Relaxed structures: P4/nmm CaHBr(001) on F-43m GaAs(110)

3 cells of CaHBr(001) on 2 of GaAs(110), with [100] along [1-10]; the film is strained by +4.0% and −1.9% in the plane and −1.8% along its normal. The learned potential PET-MAD placed the film on the substrate, for up to three pairs of terminations. DFT then relaxed up to 6 Å on each side of the interface, with the rest of the substrate held and the rest of the film rigid, and the same atoms of each slab alone.

The interface (24 As, 18 Br, 18 Ca, 24 Ga and 18 H atoms), relaxed in r2SCAN+rVV10:
102
Lattice="3.9949 0 0 0 11.2994 0 0 0 60.48" pbc="T T F"
As 3.987 1.229 7.271
As 3.987 6.878 7.271
Ga 1.99 2.421 7.94
Ga 1.99 8.071 7.94
Ga 3.994 0.015 9.424
Ga 3.994 5.665 9.424
As 1.995 4.246 9.524
As 1.995 9.896 9.524
As 3.994 1.387 11.49
Ga 1.997 2.811 11.521
As 3.994 7.037 11.49
Ga 1.997 8.46 11.521
Ga 0 0 13.503
As 1.998 4.237 13.503
Ga 0 5.65 13.503
As 1.998 9.887 13.503
As 0 1.412 15.501
Ga 1.998 2.825 15.501
As 0 7.062 15.501
Ga 1.998 8.475 15.501
Ga 0 0 17.498
As 1.998 4.237 17.498
Ga 0 5.65 17.498
As 1.998 9.887 17.498
As 0 1.412 19.496
Ga 1.998 2.825 19.496
As 0 7.062 19.496
Ga 1.998 8.475 19.496
Ga 0 0 21.493
As 1.998 4.237 21.493
Ga 0 5.65 21.493
As 1.998 9.887 21.493
As 0 1.412 23.491
Ga 1.998 2.825 23.491
As 0 7.062 23.491
Ga 1.998 8.475 23.491
Ga 0.007 0.004 25.482
As 2.004 4.202 25.516
Ga 0.006 5.624 25.467
As 2.004 9.883 25.495
As 0.012 7.084 27.441
As 0.011 1.418 27.508
Ga 2.01 8.493 27.527
Ga 2.009 2.849 27.598
Ga 0.015 5.313 29.073
Ga 0.014 10.863 29.069
As 2.013 4.116 29.715
As 2.012 9.651 29.693
Br 0.032 6.717 32.415
Br 0.031 2.902 32.631
Br 0.031 10.557 32.645
Ca 2.031 4.83 33.821
Ca 2.031 8.609 33.809
Ca 2.031 1.089 33.976
H 0.035 4.863 35.11
H 2.032 6.726 35.086
H 0.035 8.587 35.098
H 0.035 1.079 35.206
H 2.032 2.993 35.175
H 2.032 10.46 35.161
Ca 0.035 2.98 36.438
Ca 0.035 6.726 36.402
Ca 0.035 10.473 36.429
Br 2.033 1.076 37.696
Br 2.033 4.843 37.696
Br 2.033 8.609 37.696
Br 0.035 2.959 40.305
Br 0.035 6.726 40.305
Br 0.035 10.492 40.305
Ca 2.033 1.077 41.587
Ca 2.033 4.843 41.587
Ca 2.033 8.609 41.587
H 0.035 1.077 42.867
H 2.033 2.96 42.871
H 0.035 4.843 42.867
H 2.033 6.726 42.871
H 0.035 8.61 42.867
H 2.033 10.493 42.871
Ca 0.035 2.96 44.152
Ca 0.035 6.726 44.152
Ca 0.035 10.493 44.152
Br 2.033 1.076 45.434
Br 2.033 4.843 45.434
Br 2.033 8.609 45.434
Br 0.035 2.959 48.042
Br 0.035 6.726 48.042
Br 0.035 10.492 48.042
Ca 2.025 1.079 49.314
Ca 2.025 4.846 49.314
Ca 2.025 8.612 49.314
H 0.037 1.08 50.597
H 2.028 2.962 50.601
H 0.037 4.847 50.597
H 2.028 6.728 50.601
H 0.037 8.613 50.597
H 2.028 10.495 50.601
Ca 0.037 2.963 51.874
Ca 0.037 6.73 51.874
Ca 0.037 10.496 51.874
Br 2.034 1.082 53.209
Br 2.034 4.848 53.209
Br 2.034 8.615 53.209

The strained slab of P4/nmm CaHBr(001) alone (18 Br, 18 Ca and 18 H atoms), relaxed in r2SCAN+rVV10:
54
Lattice="3.9949 0 0 0 11.2994 0 0 0 34.56" pbc="T T F"
Br 0.041 2.961 6.939
Br 0.041 6.727 6.939
Br 0.041 10.493 6.939
Ca 2.039 1.077 8.271
Ca 2.039 4.844 8.271
Ca 2.039 8.61 8.271
H 0.041 1.077 9.547
H 2.039 2.959 9.55
H 0.041 4.844 9.547
H 2.039 6.726 9.55
H 0.041 8.61 9.547
H 2.039 10.492 9.55
Ca 0.042 2.959 10.834
Ca 0.042 6.726 10.834
Ca 0.042 10.492 10.834
Br 2.04 1.073 12.108
Br 2.04 4.84 12.108
Br 2.04 8.606 12.108
Br 0.042 2.956 14.717
Br 0.042 6.723 14.717
Br 0.042 10.489 14.717
Ca 2.04 1.073 15.999
Ca 2.04 4.84 15.999
Ca 2.04 8.606 15.999
H 0.042 1.074 17.279
H 2.04 2.957 17.283
H 0.042 4.84 17.279
H 2.04 6.723 17.283
H 0.042 8.607 17.279
H 2.04 10.49 17.283
Ca 0.043 2.957 18.564
Ca 0.043 6.723 18.564
Ca 0.043 10.489 18.564
Br 2.04 1.073 19.846
Br 2.04 4.84 19.846
Br 2.04 8.606 19.846
Br 0.042 2.956 22.454
Br 0.042 6.723 22.454
Br 0.042 10.489 22.454
Ca 2.032 1.076 23.726
Ca 2.032 4.842 23.726
Ca 2.032 8.609 23.726
H 0.044 1.077 25.009
H 2.035 2.959 25.013
H 0.044 4.843 25.009
H 2.035 6.725 25.013
H 0.044 8.61 25.009
H 2.035 10.492 25.013
Ca 0.044 2.96 26.286
Ca 0.044 6.727 26.286
Ca 0.044 10.493 26.286
Br 2.041 1.079 27.621
Br 2.041 4.845 27.621
Br 2.041 8.611 27.621
